Relaxed surfaces of Ba5NbSc2O9Br2 (P4mm)

Miller indices refer to the conventional cell with roughly a = 4.2 Å, c = 19.3 Å. A slab's termination, or an adsorbate's site, needn't be the most stable one. Unless it was free, the lattice is the bulk crystal's, which may come from another functional.

A (001) slab (5 Ba, 2 Br, 1 Nb, 9 O and 2 Sc atoms), relaxed in r2SCAN+rVV10 with the first 10 atoms held:
19
Lattice="4.1827 0 0 0 4.1827 0 0 0 32.7948" pbc="T T F"
O 0 0 13.252
Ba 2.091 2.091 13.283
O 2.091 0 15.215
O 0 2.091 15.215
Nb 0 0 15.305
O 0 0 17.193
Ba 2.091 2.091 17.39
O 2.091 0 19.336
O 0 2.091 19.336
Sc 0 0 19.412
Br 0 0 7.969
Ba 2.091 2.091 9.341
O 2.091 0 11.02
O 0 2.091 11.02
Sc 0 0 11.27
Ba 2.091 2.091 21.087
O 0 0 21.547
Ba 0 0 23.915
Br 2.091 2.091 24.993

A (101) slab (15 Ba, 6 Br, 3 Nb, 27 O and 6 Sc atoms), relaxed in r2SCAN+rVV10 with the first 21 atoms held:
57
Lattice="4.1827 0 0 0 19.9725 0 0 0 28.9403" pbc="T T F"
Sc 0 14.362 12.056
O 0 16.284 12.467
Br 2.091 8.134 12.86
O 2.091 18.203 12.878
Nb 0 18.292 12.897
O 0 0.165 13.293
O 2.091 2.261 13.741
Ba 2.091 12.017 13.692
Sc 0 2.335 13.757
O 0 13.617 14.035
O 0 4.42 14.204
Ba 2.091 15.876 14.519
Ba 0 6.764 14.706
O 0 17.765 14.923
Br 0 10.175 15.436
Ba 2.091 19.893 15.379
O 0 1.823 15.786
O 2.091 13.179 16.08
Sc 0 13.486 16.146
Ba 2.091 3.533 16.153
O 0 15.408 16.557
O 2.091 14.93 7.872
Sc 0 15.369 8.053
O 0 17.21 8.533
O 2.091 19.085 9.001
Nb 0 19.202 9.067
O 0 1.056 9.236
Ba 2.091 12.946 9.489
O 2.091 3.217 9.796
Sc 0 3.316 9.828
O 0 14.506 9.876
Ba 0 7.566 10.036
Ba 2.091 16.775 10.412
O 0 5.303 10.489
O 0 18.677 10.907
Br 0 11.088 11.237
Ba 2.091 0.939 11.267
O 0 2.666 11.702
O 2.091 14.053 11.924
Ba 2.091 4.537 12.087
Nb 0 17.418 16.979
O 2.091 17.371 16.954
Br 2.091 6.765 17.118
O 0 19.315 17.326
O 2.091 1.356 17.843
Sc 0 1.454 17.857
Ba 2.091 11.21 18.004
O 0 12.911 18.106
Ba 2.091 14.972 18.384
O 0 3.492 18.541
O 0 16.894 18.847
Ba 2.091 19.008 19.231
Ba 0 5.903 19.42
Br 0 9.212 19.557
O 0 0.775 19.873
Ba 2.091 2.447 20.212
Br 2.091 5.266 21.75

A (101) slab (25 Ba, 10 Br, 5 Nb, 45 O and 10 Sc atoms), relaxed in r2SCAN+rVV10 with the first 22 atoms held:
95
Lattice="4.1827 0 0 0 19.9725 0 0 0 37.1201" pbc="T T F"
Sc 0 13.486 16.146
Ba 2.091 3.533 16.153
O 0 15.408 16.557
Br 2.091 7.258 16.95
O 2.091 17.327 16.968
Nb 0 17.416 16.987
O 0 19.262 17.382
O 2.091 1.385 17.831
Sc 0 1.459 17.847
Ba 2.091 11.141 17.782
O 0 12.742 18.125
O 0 3.545 18.294
Ba 2.091 15 18.609
Ba 0 5.888 18.796
O 0 16.889 19.013
Br 0 9.299 19.526
Ba 2.091 19.017 19.469
O 0 0.947 19.876
Ba 2.091 2.657 20.243
O 2.091 12.304 20.17
Sc 0 12.611 20.235
O 0 14.532 20.647
O 2.091 14.959 7.874
Sc 0 15.395 8.07
O 0 17.226 8.594
O 2.091 19.077 9.111
Nb 0 19.183 9.161
O 0 1.045 9.274
Ba 2.091 12.951 9.455
Ba 0 7.402 9.643
O 2.091 3.133 9.816
Sc 0 3.215 9.815
O 0 14.501 9.87
O 0 5.22 10.371
Ba 2.091 16.767 10.501
O 0 18.694 11.012
Br 0 11.088 11.196
Ba 2.091 0.908 11.344
O 0 2.666 11.743
O 2.091 14.033 11.907
Ba 2.091 4.535 12.012
Sc 0 14.352 12.041
Br 2.091 7.967 12.249
O 0 16.268 12.471
O 2.091 18.176 12.999
Nb 0 18.301 13.026
O 0 0.161 13.398
Ba 2.091 12.001 13.621
O 2.091 2.294 13.798
Sc 0 2.412 13.798
O 0 13.615 14
O 0 4.484 14.294
Ba 0 6.888 14.492
Ba 2.091 15.842 14.535
O 0 17.724 14.964
Br 0 10.181 15.389
Ba 2.091 19.945 15.408
O 0 1.828 15.804
O 2.091 13.175 16.053
O 2.091 16.482 21.027
Br 2.091 6.239 21.133
Nb 0 16.562 21.054
O 0 18.41 21.482
O 2.091 0.539 21.946
Ba 2.091 10.207 21.905
Sc 0 0.644 21.959
O 0 11.777 22.157
O 0 2.731 22.404
Ba 2.091 14.071 22.613
O 0 16.019 23.014
Ba 0 5.027 23.176
Ba 2.091 18.185 23.501
Br 0 8.463 23.881
O 0 0.169 24.014
O 2.091 11.417 24.273
Sc 0 11.663 24.311
Ba 2.091 1.79 24.421
O 0 13.636 24.535
Nb 0 15.639 25.039
O 2.091 15.597 25.031
O 0 17.538 25.425
Br 2.091 4.959 25.552
O 2.091 19.546 26.024
Sc 0 19.634 26.058
Ba 2.091 9.512 26.337
O 0 11.212 26.311
Ba 2.091 13.241 26.482
O 0 1.684 26.824
O 0 15.087 26.917
Ba 2.091 17.171 27.333
Ba 0 4.07 27.803
Br 0 7.451 27.847
O 0 18.894 28.036
Ba 2.091 0.583 28.438
Br 2.091 3.336 30.106

A (100) slab (15 Ba, 6 Br, 3 Nb, 27 O and 6 Sc atoms), relaxed in r2SCAN+rVV10 with the first 19 atoms held:
57
Lattice="4.1827 0 0 0 19.5296 0 0 0 26.2567" pbc="T T F"
Nb 0 0.073 12.083
O 0 1.96 12.083
O 2.091 4.104 12.083
Sc 0 4.179 12.083
O 0 6.312 12.083
Ba 0 8.709 12.083
Br 0 12.197 12.083
O 2.091 15.27 12.083
Sc 0 15.584 12.083
O 0 17.549 12.083
O 2.091 19.512 12.083
Ba 2.091 2.158 14.174
O 0 4.104 14.174
Ba 2.091 5.853 14.174
Br 2.091 9.662 14.174
Ba 2.091 13.633 14.174
O 0 15.27 14.174
Ba 2.091 17.58 14.174
O 0 19.512 14.174
Ba 0 8.306 7.157
Br 0 12.639 7.505
O 0 1.9 7.907
O 2.091 4.1 8.007
Sc 0 4.167 8.004
O 2.091 15.43 8.026
Sc 0 15.614 7.981
O 0 17.611 8.009
O 0 6.265 8.149
O 2.091 19.52 8.147
Nb 0 0.06 8.174
Br 2.091 9.362 9.644
Ba 2.091 13.549 9.798
Ba 2.091 2.224 9.937
Ba 2.091 5.907 9.913
Ba 2.091 17.437 9.935
O 0 4.03 9.997
O 0 15.304 9.991
O 0 0.021 10.066
Nb 0 0.081 16.219
O 2.091 0.051 16.218
O 0 2.038 16.233
O 0 17.53 16.187
O 2.091 4.133 16.282
Sc 0 4.183 16.257
O 2.091 15.289 16.324
Sc 0 15.569 16.256
O 0 6.37 16.377
Ba 0 8.83 16.573
Br 0 12.3 16.562
Ba 2.091 2.14 18.107
Ba 2.091 17.63 18.138
O 0 19.472 18.154
Ba 2.091 5.733 18.32
O 0 15.399 18.323
O 0 4.066 18.373
Ba 2.091 13.994 18.595
Br 2.091 8.967 19.01

A (201) slab (25 Ba, 10 Br, 5 Nb, 45 O and 10 Sc atoms), relaxed in r2SCAN+rVV10 with the first 38 atoms held:
95
Lattice="4.1827 0 0 0 39.2825 0 0 0 26.0443" pbc="T T F"
O 0 3.412 11.044
O 2.091 23.054 11.044
Sc 0 23.129 11.052
Ba 2.091 5.151 11.23
O 0 25.25 11.279
Ba 0 27.632 11.535
Br 2.091 8.939 11.636
Br 0 31.101 11.906
Ba 2.091 12.887 12.059
O 0 14.515 12.233
O 2.091 34.156 12.233
Sc 0 34.469 12.267
Ba 2.091 16.812 12.479
O 0 36.422 12.476
O 0 18.733 12.685
O 2.091 38.374 12.685
Nb 0 38.464 12.695
O 0 1.059 12.896
Ba 2.091 20.896 12.917
O 2.091 3.19 13.124
Sc 0 3.265 13.132
O 0 22.831 13.124
Ba 2.091 24.57 13.31
O 0 5.386 13.359
Ba 0 7.768 13.614
Br 2.091 28.358 13.716
Br 0 11.237 13.985
Ba 2.091 32.306 14.138
O 2.091 14.292 14.313
Sc 0 14.605 14.346
O 0 33.934 14.313
O 0 16.558 14.555
Ba 2.091 36.231 14.559
O 2.091 18.51 14.764
Nb 0 18.6 14.774
O 0 38.151 14.764
Ba 2.091 1.032 14.996
O 0 20.477 14.975
Ba 2.091 13.704 7.723
O 0 15.112 8.122
O 2.091 34.49 8.071
Sc 0 34.987 8.216
Ba 2.091 17.285 8.524
O 0 36.858 8.506
O 0 19.127 8.692
O 2.091 38.793 8.73
O 0 1.471 8.771
Nb 0 38.928 8.783
Ba 0 8.01 8.86
Ba 2.091 21.264 8.99
O 0 23.304 8.954
O 2.091 3.642 9.064
Sc 0 3.783 9.087
Br 2.091 28.243 9.123
Ba 2.091 24.903 9.193
O 0 5.818 9.492
Br 0 11.834 9.56
Ba 2.091 32.746 9.944
O 2.091 14.792 10.108
O 0 34.293 10.112
Sc 0 15.038 10.196
Ba 2.091 36.696 10.415
O 0 16.991 10.48
Nb 0 19.043 10.654
O 2.091 19.02 10.652
O 0 38.61 10.679
Ba 2.091 1.581 10.814
O 0 20.99 10.848
O 0 2.844 15.171
O 2.091 22.572 15.195
Sc 0 22.697 15.221
Ba 2.091 4.712 15.457
O 0 24.825 15.543
Br 2.091 8.047 16.024
Ba 0 27.43 16.095
Br 0 30.778 16.198
O 2.091 33.806 16.269
Sc 0 34.065 16.326
O 0 14.236 16.362
Ba 2.091 16.288 16.443
Ba 2.091 12.479 16.458
O 0 36.017 16.531
O 0 18.284 16.718
O 2.091 37.934 16.671
Nb 0 38.022 16.659
Ba 2.091 20.393 16.868
O 0 0.533 17.083
O 2.091 2.709 17.152
Sc 0 2.801 17.167
O 0 4.903 17.253
O 0 22.309 17.285
Ba 2.091 23.992 17.408
Br 0 10.586 18.156
Ba 0 6.9 18.388
Br 2.091 27.012 18.469

A (201) slab (25 Ba, 10 Br, 5 Nb, 45 O and 10 Sc atoms), relaxed in r2SCAN+rVV10 with the first 36 atoms held:
95
Lattice="4.1827 0 0 0 39.2825 0 0 0 26.1972" pbc="T T F"
Ba 0 8.214 11.36
Br 2.091 28.803 11.462
Br 0 11.682 11.732
Ba 2.091 32.751 11.885
O 2.091 14.738 12.059
Sc 0 15.05 12.092
O 0 34.379 12.059
O 0 17.004 12.302
Ba 2.091 36.676 12.305
Nb 0 19.046 12.52
O 2.091 18.956 12.511
O 0 38.597 12.511
Ba 2.091 1.478 12.742
O 0 20.923 12.721
O 0 3.412 12.949
O 2.091 23.054 12.949
Sc 0 23.129 12.957
Ba 2.091 5.151 13.136
O 0 25.25 13.185
Ba 0 27.632 13.44
Br 2.091 8.939 13.541
Br 0 31.101 13.811
Ba 2.091 12.887 13.964
O 0 14.515 14.138
O 2.091 34.156 14.138
Sc 0 34.469 14.172
Ba 2.091 16.812 14.384
O 0 36.422 14.381
O 0 18.733 14.59
O 2.091 38.374 14.59
Nb 0 38.464 14.6
O 0 1.059 14.801
Ba 2.091 20.896 14.822
O 2.091 3.19 15.029
Sc 0 3.265 15.037
O 0 22.831 15.029
O 2.091 15.091 7.883
Sc 0 15.587 8.031
O 0 17.461 8.324
Ba 2.091 37.192 8.421
O 0 39.007 8.524
O 2.091 19.391 8.56
Nb 0 19.528 8.615
O 0 21.353 8.583
Ba 0 27.906 8.711
Ba 2.091 1.847 8.814
O 0 3.856 8.776
O 2.091 23.579 8.914
Sc 0 23.689 8.95
Ba 2.091 5.479 9.03
Br 2.091 8.815 8.95
O 0 25.734 9.408
Br 0 32.07 9.425
Ba 2.091 13.346 9.769
O 0 14.887 9.92
O 2.091 34.902 9.935
Sc 0 34.818 10.139
Ba 2.091 17.281 10.24
O 0 36.824 10.209
O 0 19.206 10.504
Nb 0 38.902 10.489
O 2.091 38.886 10.494
Ba 2.091 21.476 10.641
O 0 1.567 10.687
O 2.091 3.64 10.866
Sc 0 3.683 10.877
O 0 23.224 10.868
O 0 5.818 11.085
Ba 2.091 25.118 11.102
Ba 2.091 24.597 15.301
O 0 5.377 15.361
Ba 0 7.861 15.861
Br 2.091 27.954 15.852
Br 0 11.112 16.039
O 2.091 14.22 16.14
O 0 34.1 16.174
Ba 2.091 32.34 16.283
Ba 2.091 36.163 16.266
Sc 0 14.691 16.364
O 0 16.683 16.413
Nb 0 18.641 16.481
O 2.091 18.575 16.485
O 0 38.147 16.549
Ba 2.091 0.961 16.689
O 0 20.456 16.876
O 2.091 22.608 16.992
Sc 0 22.699 17.012
O 0 2.888 17.116
O 0 24.814 17.13
Ba 2.091 4.552 17.245
Br 0 30.505 18.017
O 0 13.876 18.145
Ba 2.091 12.717 18.25
Ba 0 26.803 18.232
Br 2.091 7.63 18.309

A (110) slab (20 Ba, 8 Br, 4 Nb, 36 O and 8 Sc atoms), relaxed in r2SCAN+rVV10 with the first 32 atoms held:
76
Lattice="5.9152 0 0 0 19.5296 0 0 0 27.6304" pbc="T T F"
Nb 0 0.073 12.336
O 0 1.96 12.336
Ba 2.958 2.158 12.336
Sc 0 4.179 12.336
Ba 2.958 5.853 12.336
O 0 6.312 12.336
Ba 0 8.709 12.336
Br 2.958 9.662 12.336
Br 0 12.197 12.336
Ba 2.958 13.633 12.336
Sc 0 15.584 12.336
O 0 17.549 12.336
Ba 2.958 17.58 12.336
O 1.479 4.104 13.815
O 4.436 4.104 13.815
O 1.479 15.27 13.815
O 4.436 15.27 13.815
O 1.479 19.512 13.815
O 4.436 19.512 13.815
Nb 2.958 0.073 15.294
O 2.958 1.96 15.294
Ba 0 2.158 15.294
Sc 2.958 4.179 15.294
Ba 0 5.853 15.294
O 2.958 6.312 15.294
Ba 2.958 8.709 15.294
Br 0 9.662 15.294
Br 2.958 12.197 15.294
Ba 0 13.633 15.294
Sc 2.958 15.584 15.294
O 2.958 17.549 15.294
Ba 0 17.58 15.294
O 1.356 19.511 8.244
O 4.782 4.209 8.309
O 4.592 15.413 8.266
Br 0.002 9.526 8.994
Ba 2.962 8.676 9.145
Br 2.892 12.243 9.153
Ba 5.819 13.593 9.228
Ba 5.783 17.601 9.29
Nb 2.718 0.122 9.443
O 3.032 2.001 9.408
Ba 5.84 2.142 9.364
Sc 3.184 4.206 9.428
Ba 0.02 5.962 9.501
O 2.913 6.334 9.539
Sc 3.135 15.656 9.507
O 2.99 17.602 9.574
O 1.373 4.091 10.686
O 1.384 15.21 10.688
O 4.532 0.007 10.895
O 4.338 4.135 11.01
O 4.379 15.244 11
O 1.584 0.01 11.05
O 4.541 0.01 16.58
O 1.38 4.135 16.621
O 1.421 15.244 16.63
O 1.575 0.007 16.735
O 4.331 4.091 16.945
O 4.342 15.21 16.943
Ba 2.978 5.962 18.13
O 5.871 6.334 18.092
Sc 0.178 15.656 18.123
O 0.032 17.602 18.057
Nb 5.676 0.122 18.187
O 0.075 2.001 18.222
Sc 0.226 4.206 18.203
Ba 2.883 2.142 18.266
Ba 2.825 17.601 18.34
Ba 2.862 13.593 18.402
Ba 0.004 8.676 18.485
Br 5.85 12.243 18.477
Br 2.959 9.526 18.636
O 1.825 4.209 19.322
O 1.634 15.413 19.364
O 4.313 19.511 19.386

A (112) slab (20 Ba, 8 Br, 4 Nb, 36 O and 8 Sc atoms), relaxed in r2SCAN+rVV10 with the first 30 atoms held:
76
Lattice="5.9152 0 0 0 20.4058 0 0 0 27.1224" pbc="T T F"
O 0 16.795 11.577
Ba 2.958 16.825 11.586
Ba 2.958 7.477 11.845
O 1.479 2.642 11.925
O 4.436 2.642 11.925
Br 0 8.39 12.121
Nb 0 18.761 12.172
O 1.479 14.186 12.332
O 4.436 14.186 12.332
O 0 0.162 12.719
Ba 2.958 0.35 12.777
Br 2.958 10.816 12.856
Ba 0 12.19 13.272
Sc 0 2.285 13.363
O 1.479 18.245 13.561
O 4.436 18.245 13.561
Ba 2.958 3.887 13.848
Sc 2.958 14.057 13.838
O 0 4.327 13.981
O 2.958 15.938 14.407
Ba 0 15.968 14.417
Ba 0 6.62 14.676
O 1.479 1.784 14.756
O 4.436 1.784 14.756
Br 2.958 7.533 14.952
Nb 2.958 17.903 15.003
O 1.479 13.328 15.162
O 4.436 13.328 15.162
O 2.958 19.71 15.55
Ba 0 19.899 15.607
Ba 3.166 5.262 8.106
O 1.269 19.88 8.321
Br 2.497 9.958 8.365
Sc 2.958 15.853 8.404
O 3.16 17.797 8.617
Ba 5.376 8.922 8.872
Ba 5.843 17.67 8.865
O 4.417 3.682 9.265
O 1.534 3.904 9.277
Nb 2.69 19.634 9.439
O 1.491 15.344 9.539
O 4.4 6.986 9.55
O 4.375 15.252 9.554
Ba 5.9 1.662 9.772
O 3.088 0.976 9.873
Br 5.831 12.022 9.94
Ba 2.904 13.079 10.372
Sc 2.922 3.264 10.611
O 4.512 19.051 10.72
O 1.584 19.023 10.87
Ba 5.833 4.948 10.974
Sc 5.895 14.903 11.003
O 2.88 5.164 11.624
Br 0.005 9.858 15.848
Sc 2.955 1.471 16.207
Ba 2.965 11.198 16.288
O 4.571 17.566 16.276
O 1.547 17.487 16.44
Ba 5.912 3.089 16.523
Sc 0.019 13.231 16.683
O 2.983 3.456 16.762
O 0.151 15.223 17.247
Ba 2.963 14.59 17.473
O 4.45 0.747 17.594
O 1.411 0.857 17.579
Nb 5.671 17.038 17.732
Br 0.006 6.078 17.923
O 1.412 12.459 17.874
O 4.516 12.482 17.87
Ba 2.874 18.979 18.27
O 0.186 18.804 18.587
Ba 2.963 4.757 18.686
Sc 5.906 0.434 18.775
O 4.232 16.68 18.808
Br 2.958 9.097 19.024
Ba 5.911 10.896 19.094

A (112) slab (20 Ba, 8 Br, 4 Nb, 36 O and 8 Sc atoms), relaxed in r2SCAN+rVV10 with the first 36 atoms held:
76
Lattice="5.9152 0 0 0 20.4058 0 0 0 29.7427" pbc="T T F"
Ba 0 3.029 12.247
Sc 0 13.2 12.237
O 2.958 3.469 12.38
O 0 15.081 12.807
Ba 2.958 15.111 12.816
Ba 2.958 5.763 13.075
O 1.479 0.927 13.155
O 4.436 0.927 13.155
Br 0 6.675 13.351
Nb 0 17.046 13.402
O 1.479 12.471 13.561
O 4.436 12.471 13.561
O 0 18.853 13.949
Ba 2.958 19.042 14.006
Br 2.958 9.101 14.086
Ba 0 10.475 14.502
Sc 0 0.571 14.592
O 1.479 16.531 14.791
O 4.436 16.531 14.791
Ba 2.958 2.172 15.077
Sc 2.958 12.343 15.068
O 0 2.612 15.21
O 2.958 14.223 15.637
Ba 0 14.253 15.646
Ba 0 4.905 15.905
O 1.479 0.07 15.986
O 4.436 0.07 15.986
Br 2.958 5.818 16.182
Nb 2.958 16.189 16.232
O 1.479 11.614 16.392
O 4.436 11.614 16.392
O 2.958 17.995 16.78
Ba 0 18.184 16.837
Br 0 8.244 16.916
Ba 2.958 9.618 17.333
Sc 2.958 20.119 17.423
Br 3.002 11.287 8.193
O 1.208 14.336 8.348
Ba 0.05 12.263 8.675
Sc 2.726 14.114 9.507
O 1.332 18.148 9.494
Ba 5.829 15.972 9.928
O 3.089 15.982 10.092
O 4.765 1.7 10.626
O 4.524 13.375 10.577
Nb 2.716 17.907 10.654
O 1.553 13.34 10.885
O 3.003 19.73 11.139
Br 0.056 10.011 11.152
Ba 5.824 19.852 11.16
Ba 3.007 11.349 11.618
Sc 3.186 1.433 11.754
O 4.518 17.432 12.013
O 1.586 17.342 12.135
O 4.543 15.713 17.45
O 1.569 15.716 17.592
Ba 5.89 1.365 17.894
Sc 5.67 11.568 17.886
O 2.988 1.768 18.065
O 0.101 13.438 18.386
Ba 2.881 13.376 18.545
O 1.376 19.723 18.684
Ba 2.959 4.003 18.873
O 4.185 10.979 18.947
Nb 5.692 15.378 19.01
O 4.333 19.53 18.953
Br 5.913 4.614 19.364
O 0.085 17.168 19.584
Ba 2.892 17.273 19.668
O 4.309 14.927 20.11
Sc 0.228 19.253 20.202
Ba 2.997 0.529 20.65
O 5.808 0.853 20.8
O 1.829 18.926 21.274
Ba 0.058 2.652 22.202
Br 3.018 3.753 22.204
